Relaxed crystal structures

Mn2TiRuO6 (R3), relaxed in r2SCAN:
{"group": "R3", "cell": {"a": 5.097, "c": 14.113}, "sites": [["Mn", "3a", 0, 0, 0.36], ["Mn", "3a", 0, 0, 0.6463], ["Ti", "3a", 0, 0, 0.1556], ["Ru", "3a", 0, 0, 0.8504], ["O", "9b", 0.3059, 0.0094, 0.2534], ["O", "9b", 0.6787, 0.9863, 0.7595]]}
